Relaxed point defects in TiSi2O6 (C2/c)

Each is one defect in a periodic cell, named by the atoms that it adds and removes. Nearby atoms may have rearranged, and its site needn't be the most stable one. Unless it was free, the lattice is the bulk crystal's, which may come from another functional.

In in place of one Ti atom (InO48Si16Ti7, charge +1, atomic moments summing to 1.7 μB), loosely relaxed in r2SCAN:
72
Lattice="-9.6145 0 -0.0098 -1.8157 8.7293 4.9923 1.8157 8.7293 -4.9923" pbc="T T T"
O -4.399 8.762 -4.785
O -6.857 8 -4.428
Si -5.353 7.955 -3.767
In -8.251 9.501 -3.755
Si -1.537 7.956 -3.734
O -4.827 6.438 -3.601
O -0.281 10.86 -3.468
O -0.033 8.001 -3.074
O -2.491 8.764 -2.716
O -0.523 4.328 -2.283
O -5.405 8.649 -2.32
O -0.513 13.076 -2.28
O -3.024 4.95 -1.821
O -3.012 13.739 -1.826
O -7.847 9.366 -1.703
O -7.78 6.634 -1.358
O -2.905 11.022 -1.432
Ti -4.385 3.436 -1.257
Si -7.209 5.13 -1.287
Si -2.425 9.482 -1.28
Ti -4.323 12.165 -1.251
Si -7.216 13.802 -1.274
Si -1.491 5.072 -1.234
Ti 0.402 7.791 -1.167
Si -6.281 9.444 -1.219
O -5.701 10.962 -1.157
Si -1.496 13.855 -1.221
O -0.924 15.359 -1.153
O -5.803 2.292 -1.075
O -0.967 6.582 -0.988
O -5.694 5.011 -0.683
O -0.892 9.336 -0.675
O -5.683 13.679 -0.688
O -8.194 4.354 -0.227
O -3.4 8.732 -0.239
O -8.184 13.062 -0.224
O -1.428 4.307 0.196
O -6.206 8.778 0.237
O -1.433 13.17 0.222
O -3.98 3.824 0.66
O -8.729 8.145 0.704
O -3.918 12.468 0.663
O -8.426 2.133 0.956
O -3.846 6.5 1.064
O -8.678 10.855 1.094
O -3.881 15.168 1.094
Si -8.05 3.695 1.236
Si -2.473 3.694 1.247
Ti -5.261 5.367 1.242
Si -3.34 8.033 1.204
Ti -0.454 9.684 1.246
Si -8.141 12.373 1.227
Ti -5.261 13.993 1.242
Si -7.183 8.032 1.279
Si -2.383 12.37 1.258
O -6.678 6.498 1.421
O -1.845 10.853 1.389
O -6.544 3.824 1.825
O -1.794 8.145 1.779
O -6.605 12.468 1.822
O -4.316 8.782 2.246
O -9.095 4.303 2.289
O -9.091 13.17 2.264
O -7.123 8.733 2.722
O -9.631 9.336 3.158
O -9.554 6.583 3.468
Ti -10.924 7.791 3.65
O -4.822 10.963 3.642
Si -4.241 9.445 3.703
Si -8.098 9.481 3.764
O -2.675 9.364 4.187
O -5.118 8.649 4.803

In in place of one Ti atom (InO48Si16Ti7, atomic moments summing to 0.8 μB), loosely relaxed in r2SCAN:
72
Lattice="-9.6145 0 -0.0098 -1.8157 8.7293 4.9923 1.8157 8.7293 -4.9923" pbc="T T T"
O -4.406 8.763 -4.782
O -6.881 8.01 -4.413
Si -5.375 7.967 -3.765
Si -1.516 7.968 -3.737
In 1.363 9.598 -3.745
O -4.826 6.452 -3.599
O -0.308 10.805 -3.51
O -0.01 8.011 -3.089
O -2.483 8.766 -2.72
O -0.527 4.319 -2.28
O -5.417 8.639 -2.306
O -0.525 13.093 -2.293
O -3.016 4.954 -1.821
O -3.015 13.743 -1.826
O -7.859 9.373 -1.696
O -7.76 6.649 -1.379
O -2.904 11.023 -1.434
Si -7.219 5.133 -1.271
Si -2.411 9.487 -1.284
Ti -4.329 12.168 -1.261
Si -7.223 13.792 -1.293
Ti -4.378 3.439 -1.246
Si -1.484 5.063 -1.215
Ti 0.425 7.789 -1.188
Si -6.297 9.449 -1.218
Si -1.488 13.862 -1.237
O -5.801 2.291 -1.073
O -5.689 10.955 -1.133
O -0.946 15.377 -1.13
O -0.947 6.573 -0.993
O -5.692 5.014 -0.683
O -0.887 9.335 -0.67
O -5.692 13.683 -0.687
O -8.183 4.367 -0.214
O -3.392 8.733 -0.246
O -8.181 13.051 -0.226
O -1.44 4.295 0.206
O -6.207 8.786 0.244
O -1.438 13.179 0.216
O -3.972 3.822 0.658
O -8.727 8.141 0.704
O -3.918 12.477 0.661
O -8.396 2.075 0.997
O -3.856 6.507 1.063
O -8.681 10.859 1.103
O -3.883 15.184 1.091
Si -8.064 3.629 1.215
Ti -5.261 5.353 1.242
Si -3.338 8.035 1.202
Ti -0.454 9.675 1.246
Si -8.14 12.377 1.232
Ti -5.261 14.002 1.242
Si -2.459 3.629 1.269
Si -7.185 8.033 1.281
Si -2.383 12.376 1.253
O -6.669 6.505 1.421
O -1.842 10.858 1.38
O -6.551 3.822 1.827
O -1.796 8.14 1.779
O -6.605 12.477 1.824
O -4.314 8.79 2.239
O -9.084 4.29 2.28
O -9.086 13.178 2.269
O -7.13 8.732 2.728
O -9.635 9.334 3.153
O -9.576 6.573 3.474
O -4.831 10.958 3.618
Ti -10.948 7.789 3.671
Si -4.224 9.451 3.701
Si -8.111 9.485 3.767
O -2.663 9.372 4.179
O -5.105 8.64 4.789

Ga in place of one Ti atom (GaO48Si16Ti7, charge -1), loosely relaxed in r2SCAN:
72
Lattice="-9.6145 0 -0.0098 -1.8157 8.7293 4.9923 1.8157 8.7293 -4.9923" pbc="T T T"
O -4.434 8.775 -4.787
O -6.935 8.09 -4.332
Si -1.488 8.007 -3.754
Si -5.403 8.005 -3.748
Ga 1.363 9.657 -3.746
O -4.839 6.486 -3.603
O -0.125 10.785 -3.599
O 0.043 8.093 -3.171
O -2.457 8.777 -2.715
O -0.537 4.306 -2.283
O -5.361 8.67 -2.285
O -0.536 13.042 -2.295
O -3.016 4.981 -1.831
O -7.859 9.348 -1.819
O -3.021 13.71 -1.83
O -7.755 6.623 -1.391
O -2.954 10.987 -1.403
Ti -9.149 7.811 -1.277
Si -6.325 9.472 -1.266
Si -2.413 9.467 -1.264
Ti -4.362 12.162 -1.266
Si -7.229 13.821 -1.28
Si -1.48 13.825 -1.256
Ti -4.344 3.432 -1.241
Si -7.228 5.1 -1.25
Si -1.479 5.093 -1.229
O -5.751 2.257 -1.105
O -0.931 6.611 -1.1
O -5.746 10.983 -1.109
O -0.952 15.349 -1.115
O -5.686 4.981 -0.677
O -0.882 9.339 -0.668
O -5.692 13.709 -0.679
O -8.172 4.318 -0.21
O -3.367 8.682 -0.223
O -8.172 13.04 -0.222
O -1.45 4.399 0.217
O -6.255 8.804 0.204
O -1.444 13.156 0.209
O -3.931 3.768 0.661
O -8.736 8.129 0.663
O -3.93 12.489 0.663
O -8.577 2.053 1.084
O -3.872 6.493 1.104
O -8.676 10.851 1.103
O -3.868 15.217 1.092
Si -8.138 3.568 1.225
Ti -5.261 5.302 1.243
Si -7.197 8.011 1.244
Si -3.325 8.013 1.239
Ti -0.454 9.661 1.247
Si -8.13 12.37 1.238
Si -2.395 12.367 1.248
Ti -5.261 14.042 1.241
Si -2.384 3.57 1.259
O -6.653 6.491 1.381
O -1.85 10.847 1.382
O -6.592 3.769 1.824
O -1.787 8.127 1.82
O -6.595 12.491 1.823
O -9.076 4.388 2.27
O -4.268 8.807 2.278
O -9.08 13.159 2.277
O -7.154 8.683 2.706
O -9.639 9.338 3.15
O -9.591 6.61 3.578
O -4.773 10.986 3.592
Si -8.108 9.466 3.748
Si -4.195 9.474 3.749
Ti -1.376 7.807 3.758
O -2.661 9.347 4.302
O -5.161 8.673 4.768

Ga in place of one Ti atom (GaO48Si16Ti7, charge +1), loosely relaxed in r2SCAN:
72
Lattice="-9.6145 0 -0.0098 -1.8157 8.7293 4.9923 1.8157 8.7293 -4.9923" pbc="T T T"
O -4.447 8.697 -4.851
O -6.986 8.146 -4.346
Ga 1.139 9.405 -3.892
Si -5.431 7.948 -3.812
Si -1.531 8.003 -3.696
O -4.933 6.42 -3.622
O -0.192 10.643 -3.575
O -6.773 10.748 -3.589
O 0.017 8.027 -3.022
O -2.458 8.901 -2.734
O -5.322 8.623 -2.349
O -7.411 10.19 -2.308
O -0.508 12.945 -2.281
O -0.499 4.393 -2.238
O -2.944 13.808 -1.866
O -3.064 4.868 -1.781
O -2.743 11.149 -1.388
O -7.967 6.45 -1.286
Si -6.059 9.608 -1.349
Si -2.365 9.582 -1.28
Si -1.399 13.825 -1.277
Ti -4.39 3.37 -1.216
Si -7.3 4.962 -1.216
Si -1.556 4.954 -1.159
Ti -4.162 12.318 -1.209
Si -7.191 13.883 -1.197
O -5.821 2.242 -1.065
Ti 0.219 7.57 -1.081
O -5.393 10.999 -1.012
O -1.181 6.526 -0.882
O -5.747 4.941 -0.666
O -0.848 9.306 -0.676
O -5.649 13.732 -0.634
O -3.393 8.845 -0.254
O -8.172 4.053 -0.171
O -8.167 13.096 -0.186
O -6.567 8.867 -0.048
O -1.424 4.18 0.229
O -1.406 13.269 0.234
O -3.944 3.737 0.68
O -8.832 8.041 0.715
O -3.864 12.576 0.708
O -3.813 6.511 0.934
O -8.645 10.828 1.031
Ti -5.205 5.355 1.181
Si -7.248 8.034 1.174
Si -3.329 8.044 1.152
Ti -0.459 9.716 1.242
Si -8.136 12.355 1.241
Si -2.417 3.447 1.291
O -6.588 6.567 1.304
Si -2.324 12.463 1.284
Ti -5.301 14.012 1.305
O -3.949 15.235 1.265
Si -8.078 3.666 1.378
O -1.802 10.932 1.388
O -1.805 8.177 1.763
O -6.611 12.458 1.845
O -6.545 3.837 1.884
O -4.337 8.733 2.21
O -9.069 4.45 2.34
O -9.133 13.061 2.301
O -7.144 8.756 2.609
O -9.649 9.36 3.125
O -9.52 6.677 3.605
O -4.87 10.88 3.598
Ti -1.344 7.826 3.655
Si -8.11 9.445 3.708
Si -4.265 9.383 3.684
O -2.672 6.614 3.78
O -2.7 9.331 4.207
O -5.099 8.526 4.773

Ga in place of one Ti atom (GaO48Si16Ti7, charge +3), loosely relaxed in r2SCAN:
72
Lattice="-9.6145 0 -0.0098 -1.8157 8.7293 4.9923 1.8157 8.7293 -4.9923" pbc="T T T"
O -4.472 8.83 -4.76
O -6.926 8.069 -4.387
Ga 1.276 9.203 -4.022
Si -5.391 7.958 -3.765
O -4.832 6.451 -3.656
Si -1.488 7.992 -3.712
O -7.257 10.842 -3.463
O 0.02 10.834 -3.323
O 0.075 8.12 -3.034
O -2.455 8.821 -2.71
O -8.394 10.993 -2.484
O -0.482 4.371 -2.271
O -5.459 8.592 -2.285
O -0.496 13.158 -2.287
O -3.004 13.752 -1.87
O -3.047 4.924 -1.817
O -2.774 11.111 -1.414
Ti -4.38 3.4 -1.285
Si -7.3 4.898 -1.255
O -7.954 6.397 -1.295
Si -2.341 9.582 -1.309
Si -1.479 13.925 -1.254
O -5.737 2.208 -1.178
Si -1.528 4.985 -1.226
Ti -4.269 12.225 -1.218
Si -7.188 13.882 -1.25
Ti 0.298 7.56 -1.078
O -1.139 6.551 -0.939
O -5.406 10.819 -0.897
Si -5.27 9.231 -0.844
O -5.756 4.882 -0.657
O -0.895 9.268 -0.653
O -5.654 13.669 -0.682
O -3.606 8.852 -0.318
O -8.181 3.954 -0.248
O -8.154 13.079 -0.247
O -1.398 4.229 0.192
O -6.206 8.557 0.223
O -1.407 13.309 0.221
O -3.93 3.704 0.703
O -8.732 8.081 0.671
O -3.859 12.547 0.674
O -3.949 6.52 0.943
O -8.59 10.811 0.986
Ti -5.291 5.265 1.215
Si -3.38 7.998 1.209
Ti -10.021 9.74 1.216
Si -8.1 12.35 1.186
Si -2.312 12.458 1.246
O -3.842 15.216 1.163
Si -8.177 3.647 1.315
Si -2.422 3.704 1.297
Si -7.212 7.876 1.286
O -1.772 10.927 1.332
Ti -5.24 14.009 1.255
O -6.756 6.326 1.417
O -1.828 8.147 1.677
O -6.573 12.478 1.799
O -6.648 3.629 1.875
O -9.073 4.58 2.234
O -4.321 8.809 2.221
O -9.1 13.044 2.248
O -7.145 8.573 2.731
O -9.632 9.343 3.103
O -9.526 6.681 3.577
Ti -1.321 7.805 3.578
O -4.77 10.988 3.609
Si -8.094 9.419 3.725
Si -4.226 9.479 3.68
O -2.782 6.733 3.782
O -2.647 9.404 4.17
O -5.04 8.693 4.836

Ga in place of one Ti atom (GaO48Si16Ti7, atomic moments summing to 0.8 μB), relaxed in r2SCAN:
72
Lattice="-9.6145 0 -0.0098 -1.8157 8.7293 4.9923 1.8157 8.7293 -4.9923" pbc="T T T"
O -4.431 8.779 -4.786
O -6.926 8.095 -4.341
Si -1.5 8 -3.752
Ga -8.251 9.564 -3.755
Si -5.392 7.998 -3.75
O -4.842 6.477 -3.607
O -0.098 10.806 -3.602
O 0.035 8.097 -3.16
O -2.46 8.781 -2.716
O -0.535 4.307 -2.281
O -5.361 8.671 -2.292
O -0.527 13.026 -2.283
O -3.021 4.977 -1.827
O -7.852 9.357 -1.832
O -3.017 13.707 -1.833
O -7.77 6.617 -1.377
O -2.949 10.991 -1.403
Si -7.223 5.098 -1.261
Si -6.313 9.471 -1.263
Si -2.419 9.466 -1.263
Ti -4.352 12.162 -1.261
Si -7.223 13.821 -1.269
Ti -4.355 3.433 -1.247
Si -1.485 5.093 -1.24
Ti 0.448 7.809 -1.243
Si -1.484 13.825 -1.246
O -5.756 2.26 -1.105
O -0.944 6.612 -1.09
O -5.749 10.987 -1.129
O -0.935 15.343 -1.131
O -5.689 4.979 -0.675
O -0.883 9.34 -0.671
O -5.687 13.705 -0.682
O -8.18 4.301 -0.223
O -3.373 8.685 -0.223
O -8.173 13.04 -0.225
O -1.435 4.392 0.214
O -6.253 8.804 0.203
O -1.442 13.156 0.214
O -3.934 3.773 0.664
O -8.736 8.132 0.665
O -3.929 12.487 0.662
O -8.606 2.075 1.089
O -3.866 6.491 1.106
O -8.673 10.848 1.1
O -3.866 15.208 1.099
Si -8.125 3.604 1.233
Ti -5.261 5.315 1.242
Si -7.195 8.013 1.246
Si -3.328 8.015 1.238
Ti -0.453 9.67 1.247
Si -8.129 12.367 1.234
Ti -5.261 14.037 1.242
Si -2.397 3.605 1.25
Si -2.395 12.365 1.251
O -6.658 6.49 1.38
O -1.851 10.846 1.383
O -6.589 3.773 1.82
O -1.787 8.132 1.82
O -6.594 12.488 1.823
O -9.089 4.387 2.272
O -4.269 8.807 2.28
O -9.082 13.158 2.272
O -7.149 8.685 2.706
O -9.639 9.34 3.154
O -9.578 6.611 3.569
O -4.772 10.99 3.612
Ti -10.97 7.807 3.726
Si -8.103 9.465 3.746
Si -4.209 9.473 3.746
O -2.67 9.356 4.316
O -5.161 8.673 4.775

Ga in place of one Ti atom (GaO48Si16Ti7, charge +2, atomic moments summing to 0.9 μB), loosely relaxed in r2SCAN:
72
Lattice="-9.6145 0 -0.0098 -1.8157 8.7293 4.9923 1.8157 8.7293 -4.9923" pbc="T T T"
O -4.447 8.813 -4.743
O -6.889 7.964 -4.363
Ga -8.082 9.353 -3.924
Si -5.352 7.924 -3.751
O -6.744 10.658 -3.778
O -4.772 6.426 -3.671
Si -1.438 7.964 -3.703
O -0.449 10.82 -3.378
O 0.105 8.121 -3.038
O -2.444 8.742 -2.679
O 0.763 10.701 -2.667
O -0.485 4.319 -2.278
O -0.499 13.229 -2.301
O -5.425 8.489 -2.241
O -3.008 13.787 -1.857
O -3.024 4.904 -1.825
O -2.757 11.11 -1.471
O -3.007 2.252 -1.279
Ti -4.401 3.43 -1.262
Si -7.282 5.004 -1.261
O -7.893 6.52 -1.339
Si -2.337 9.581 -1.32
Ti -4.262 12.245 -1.292
Si -7.199 13.772 -1.315
Si -1.508 4.945 -1.216
Si -1.491 13.949 -1.238
O -5.796 2.265 -1.113
Ti 0.291 7.589 -1.112
O -5.381 10.819 -0.998
O -1.085 6.499 -0.929
Si -5.255 9.239 -0.852
O -5.736 4.984 -0.679
O -5.659 13.641 -0.709
O -0.905 9.266 -0.637
O -3.601 8.896 -0.289
O -8.17 4.121 -0.246
O -8.15 13.031 -0.249
O -1.427 4.174 0.201
O -1.403 13.275 0.212
O -6.198 8.655 0.261
O -3.857 12.517 0.643
O -3.996 3.84 0.686
O -8.732 8.137 0.658
O -3.98 6.599 0.984
O -8.63 10.832 1.074
Si -8.122 3.484 1.237
Ti -5.336 5.332 1.217
Si -8.105 12.367 1.21
Si -2.322 12.427 1.23
Ti -5.2 13.982 1.231
O -3.79 15.174 1.171
Si -2.507 3.758 1.303
Si -7.223 7.958 1.296
Si -3.382 8.059 1.255
Ti -10.034 9.715 1.25
O -1.798 10.896 1.325
O -6.78 6.411 1.435
O -1.825 8.153 1.718
O -6.577 3.719 1.826
O -6.572 12.463 1.811
O -9.058 4.338 2.24
O -9.078 13.135 2.242
O -4.279 8.9 2.276
O -7.162 8.663 2.736
O -9.648 9.322 3.148
O -9.58 6.568 3.489
Ti -10.925 7.768 3.63
O -2.815 6.757 3.836
Si -8.114 9.462 3.769
Si -4.206 9.489 3.781
O -2.649 9.409 4.298
O -5.084 8.628 4.826

Co in place of one Ti atom (CoO48Si16Ti7, charge -1), loosely relaxed in r2SCAN:
72
Lattice="-9.6145 0 -0.0098 -1.8157 8.7293 4.9923 1.8157 8.7293 -4.9923" pbc="T T T"
O -4.442 8.781 -4.791
O -6.952 8.099 -4.294
Si -1.488 8.026 -3.766
Si -5.403 8.025 -3.736
Co 1.361 9.526 -3.749
O -4.84 6.504 -3.594
O -0.065 10.753 -3.582
O 0.061 8.099 -3.206
O -2.448 8.781 -2.71
O -0.535 4.31 -2.294
O -5.35 8.702 -2.282
O -0.527 13.026 -2.299
O -7.876 9.367 -1.857
O -3.012 4.994 -1.829
O -3.02 13.696 -1.842
O -7.754 6.619 -1.382
O -2.978 10.978 -1.392
Ti -9.141 7.821 -1.294
Si -6.344 9.5 -1.288
Si -2.418 9.465 -1.255
Ti -4.377 12.166 -1.272
Si -7.236 13.824 -1.275
Si -1.473 13.815 -1.269
Ti -4.33 3.437 -1.237
Si -7.233 5.089 -1.237
Si -1.471 5.094 -1.234
O -5.728 2.249 -1.117
O -0.923 6.617 -1.123
O -5.776 11.008 -1.103
O -0.95 15.344 -1.125
O -5.686 4.967 -0.666
O -0.885 9.34 -0.665
O -5.695 13.723 -0.68
O -8.181 4.303 -0.207
O -3.363 8.673 -0.211
O -8.174 13.045 -0.212
O -1.434 4.398 0.211
O -6.287 8.819 0.18
O -1.444 13.152 0.199
O -3.902 3.742 0.664
O -8.745 8.125 0.654
O -3.935 12.501 0.659
O -8.642 2.022 1.066
O -3.88 6.495 1.117
O -8.672 10.851 1.109
O -3.868 15.235 1.085
Si -8.183 3.536 1.226
Ti -5.261 5.292 1.243
Si -7.205 8.009 1.229
Ti -0.453 9.663 1.247
Si -8.126 12.371 1.246
Si -2.399 12.368 1.239
Ti -5.261 14.056 1.242
Si -2.34 3.537 1.258
Si -3.319 8.01 1.255
O -6.645 6.493 1.369
O -1.853 10.847 1.375
O -6.621 3.743 1.82
O -1.778 8.124 1.831
O -6.589 12.502 1.826
O -9.091 4.391 2.275
O -4.236 8.821 2.305
O -9.079 13.155 2.287
O -7.159 8.673 2.694
O -9.637 9.34 3.148
O -9.597 6.618 3.602
O -4.745 11.011 3.585
Si -8.104 9.465 3.739
Ti -1.38 7.819 3.776
Si -4.178 9.502 3.773
O -2.644 9.366 4.336
O -5.174 8.705 4.765

Co in place of one Ti atom (CoO48Si16Ti7, charge +1, atomic moments summing to 1.8 μB), loosely relaxed in r2SCAN:
72
Lattice="-9.6145 0 -0.0098 -1.8157 8.7293 4.9923 1.8157 8.7293 -4.9923" pbc="T T T"
O -4.455 8.806 -4.789
O -6.971 8.161 -4.281
Si -1.501 8.033 -3.767
Si -5.39 8.033 -3.734
Co 1.363 9.57 -3.746
O -4.857 6.507 -3.612
O 0.01 10.774 -3.609
O 0.08 8.161 -3.221
O -2.436 8.807 -2.712
O -0.529 4.303 -2.29
O -5.326 8.716 -2.285
O -0.513 12.971 -2.279
O -7.846 9.36 -1.923
O -3.021 4.994 -1.831
O -3.012 13.677 -1.845
O -7.783 6.592 -1.37
O -2.987 10.974 -1.372
Ti -4.349 3.444 -1.26
Si -7.235 5.066 -1.252
Si -1.48 5.091 -1.261
Si -6.3 9.505 -1.282
Si -1.471 13.792 -1.256
Ti 0.449 7.785 -1.241
Si -2.417 9.463 -1.244
Ti -4.359 12.173 -1.249
Si -7.227 13.822 -1.248
O -5.72 2.245 -1.137
O -0.946 6.624 -1.146
O -5.806 11.029 -1.132
O -0.922 15.318 -1.139
O -5.695 4.949 -0.663
O -0.869 9.348 -0.678
O -5.686 13.724 -0.679
O -8.194 4.246 -0.228
O -3.354 8.658 -0.207
O -8.179 13.037 -0.217
O -1.407 4.409 0.203
O -6.316 8.815 0.167
O -1.437 13.134 0.206
O -8.758 8.104 0.648
O -3.895 3.732 0.666
O -3.936 12.504 0.663
O -8.716 2.046 1.099
O -3.871 6.479 1.126
O -8.661 10.834 1.101
O -3.851 15.236 1.103
Si -8.172 3.612 1.249
Si -2.351 3.611 1.235
Ti -5.261 5.296 1.242
Si -7.215 7.992 1.229
Ti -0.453 9.68 1.247
Si -8.126 12.361 1.24
Si -2.397 12.358 1.244
Ti -5.261 14.063 1.242
Si -3.308 7.994 1.255
O -6.654 6.477 1.359
O -1.864 10.831 1.381
O -6.628 3.733 1.819
O -1.766 8.104 1.836
O -6.587 12.505 1.821
O -9.117 4.407 2.282
O -4.207 8.818 2.316
O -9.086 13.136 2.279
O -7.168 8.658 2.689
O -9.652 9.348 3.16
O -9.575 6.626 3.627
O -4.717 11.031 3.616
Ti -1.357 7.784 3.734
Si -8.105 9.462 3.728
Si -4.222 9.506 3.766
O -2.676 9.359 4.407
O -5.196 8.716 4.768

Co in place of one Ti atom (CoO48Si16Ti7, charge +3, atomic moments summing to 3.6 μB), loosely relaxed in r2SCAN:
72
Lattice="-9.6145 0 -0.0098 -1.8157 8.7293 4.9923 1.8157 8.7293 -4.9923" pbc="T T T"
O -4.472 8.826 -4.773
O -6.981 8.176 -4.271
Si -1.495 8.035 -3.784
Si -5.396 8.035 -3.718
Co 1.362 9.561 -3.746
O -4.858 6.513 -3.614
O 0.041 10.778 -3.596
O 0.09 8.176 -3.23
O -2.419 8.825 -2.729
O -0.519 4.303 -2.286
O -5.322 8.721 -2.271
O -0.505 12.967 -2.277
O -7.844 9.359 -1.915
O -3.017 4.994 -1.837
O -3.008 13.665 -1.846
O -7.783 6.589 -1.368
O -2.996 10.97 -1.36
Ti -4.345 3.457 -1.266
Si -7.241 5.06 -1.256
Si -1.474 5.096 -1.263
Si -6.3 9.505 -1.265
Si -1.466 13.787 -1.251
O -0.946 6.632 -1.158
Ti -9.164 7.79 -1.234
Si -2.413 9.462 -1.247
Ti -4.362 12.185 -1.242
Si -7.233 13.826 -1.246
O -5.71 2.24 -1.15
O -5.809 11.034 -1.134
O -0.921 15.315 -1.141
O -5.698 4.937 -0.662
O -0.868 9.346 -0.677
O -5.69 13.723 -0.673
O -8.203 4.242 -0.23
O -3.355 8.641 -0.224
O -8.189 13.037 -0.221
O -1.401 4.41 0.202
O -6.311 8.819 0.185
O -1.431 13.129 0.21
O -3.891 3.726 0.665
O -8.757 8.1 0.653
O -3.931 12.512 0.665
O -8.748 2.049 1.087
O -3.873 6.472 1.129
O -8.656 10.827 1.102
O -3.849 15.242 1.104
Si -2.349 3.624 1.233
Ti -5.261 5.281 1.243
Si -7.216 7.985 1.237
Si -3.307 7.987 1.246
Ti -0.453 9.673 1.246
Si -8.135 12.356 1.232
Ti -5.261 14.06 1.241
Si -8.174 3.624 1.251
Si -2.388 12.354 1.252
O -6.652 6.47 1.357
O -1.867 10.824 1.381
O -6.633 3.727 1.819
O -1.766 8.1 1.831
O -6.592 12.513 1.819
O -9.123 4.407 2.283
O -4.212 8.822 2.298
O -9.092 13.13 2.276
O -7.167 8.641 2.707
O -9.654 9.346 3.16
O -9.574 6.634 3.638
O -4.713 11.035 3.617
Ti -1.359 7.788 3.717
Si -8.109 9.462 3.73
Si -4.222 9.507 3.749
O -2.678 9.358 4.398
O -5.2 8.722 4.754

Co in place of one Ti atom (CoO48Si16Ti7, charge -3), loosely relaxed in r2SCAN:
72
Lattice="-9.6145 0 -0.0098 -1.8157 8.7293 4.9923 1.8157 8.7293 -4.9923" pbc="T T T"
O -4.428 8.762 -4.78
O -6.928 8.057 -4.304
Si -1.489 8.002 -3.761
Si -5.399 8.001 -3.73
Co -8.251 9.512 -3.749
O -4.839 6.49 -3.573
O -0.121 10.743 -3.56
O 0.039 8.057 -3.186
O -2.46 8.763 -2.711
O -0.539 4.308 -2.278
O -5.359 8.686 -2.275
O -0.528 13.034 -2.286
O -3.015 4.982 -1.808
O -7.876 9.363 -1.817
O -3.013 13.703 -1.811
O -7.751 6.605 -1.409
O -2.958 10.975 -1.407
Si -7.23 5.089 -1.253
Ti -9.141 7.828 -1.305
Si -6.345 9.495 -1.275
Si -2.414 9.465 -1.261
Ti -4.363 12.182 -1.276
Si -7.226 13.821 -1.291
Ti -4.341 3.454 -1.223
Si -1.477 5.09 -1.208
Si -1.472 13.819 -1.246
O -5.744 2.244 -1.092
O -0.947 6.595 -1.06
O -5.768 10.992 -1.098
O -0.954 15.336 -1.089
O -5.689 4.974 -0.687
O -0.886 9.338 -0.678
O -5.688 13.712 -0.692
O -8.174 4.303 -0.214
O -3.365 8.684 -0.212
O -8.164 13.04 -0.22
O -1.445 4.356 0.223
O -6.276 8.805 0.195
O -1.441 13.137 0.217
O -3.92 3.741 0.689
O -8.743 8.117 0.673
O -3.929 12.479 0.68
O -8.581 2.015 1.065
O -3.863 6.496 1.108
O -8.66 10.838 1.099
O -3.865 15.22 1.075
Si -8.152 3.522 1.216
Ti -5.26 5.271 1.248
Si -7.207 8 1.242
Ti -10.066 9.618 1.241
Si -8.121 12.35 1.234
Ti -5.259 14.017 1.246
Si -2.366 3.521 1.279
Si -3.313 8.003 1.251
Si -2.397 12.35 1.258
O -6.658 6.493 1.388
O -1.857 10.838 1.392
O -6.599 3.74 1.806
O -1.777 8.118 1.82
O -6.59 12.479 1.813
O -9.074 4.359 2.27
O -4.242 8.811 2.298
O -9.077 13.136 2.277
O -7.153 8.683 2.704
O -9.632 9.339 3.171
O -9.573 6.597 3.553
O -4.75 10.995 3.594
Ti -10.993 7.829 3.79
Si -8.104 9.463 3.754
Si -4.175 9.497 3.769
O -2.644 9.365 4.315
O -5.159 8.686 4.768

Co in place of one Ti atom (CoO48Si16Ti7, charge -2, atomic moments summing to 2.9 μB), loosely relaxed in r2SCAN:
72
Lattice="-9.6145 0 -0.0098 -1.8157 8.7293 4.9923 1.8157 8.7293 -4.9923" pbc="T T T"
O -4.406 8.765 -4.781
O -6.883 8.01 -4.364
Si -1.501 8.005 -3.759
Co 1.363 9.649 -3.758
Si -5.386 8.004 -3.741
O -4.816 6.485 -3.577
O -0.251 10.762 -3.606
O -0.003 8.012 -3.136
O -2.482 8.767 -2.72
O -0.537 4.322 -2.285
O -5.37 8.658 -2.272
O -0.544 13.055 -2.301
O -3.01 4.979 -1.829
O -3.021 13.727 -1.825
O -7.88 9.335 -1.734
O -7.751 6.625 -1.392
O -2.953 10.995 -1.415
Ti -9.14 7.834 -1.303
Si -6.338 9.472 -1.26
Si -2.416 9.473 -1.277
Ti -4.363 12.169 -1.27
Si -7.233 13.827 -1.298
Si -1.477 13.836 -1.256
Ti -4.345 3.441 -1.238
Si -7.23 5.107 -1.249
Si -1.474 5.097 -1.21
O -5.753 2.264 -1.094
O -5.733 10.98 -1.105
O -0.956 15.354 -1.113
O -0.931 6.604 -1.047
O -5.686 4.998 -0.682
O -0.893 9.342 -0.67
O -5.697 13.708 -0.68
O -8.163 4.325 -0.204
O -3.374 8.699 -0.23
O -8.17 13.053 -0.222
O -1.462 4.366 0.217
O -6.237 8.816 0.223
O -1.443 13.158 0.207
O -3.955 3.805 0.651
O -8.738 8.135 0.685
O -3.924 12.486 0.664
O -8.451 2.029 1.09
O -3.873 6.51 1.096
O -8.681 10.855 1.102
O -3.89 15.216 1.069
Si -8.11 3.548 1.224
Ti -5.261 5.321 1.243
Si -7.199 8.029 1.25
Si -3.324 8.03 1.234
Ti -0.454 9.64 1.247
Si -8.133 12.371 1.233
Ti -5.26 14.034 1.242
Si -2.413 3.551 1.262
Si -2.39 12.369 1.252
O -6.652 6.509 1.389
O -1.842 10.853 1.383
O -6.567 3.804 1.833
O -1.785 8.135 1.8
O -6.599 12.488 1.821
O -9.061 4.363 2.268
O -4.288 8.816 2.259
O -9.08 13.158 2.279
O -7.149 8.699 2.714
O -9.63 9.342 3.154
O -9.591 6.604 3.529
O -4.79 10.982 3.587
Si -4.19 9.472 3.741
Ti -1.382 7.833 3.789
Si -8.107 9.472 3.761
O -2.648 9.331 4.211
O -5.154 8.658 4.756
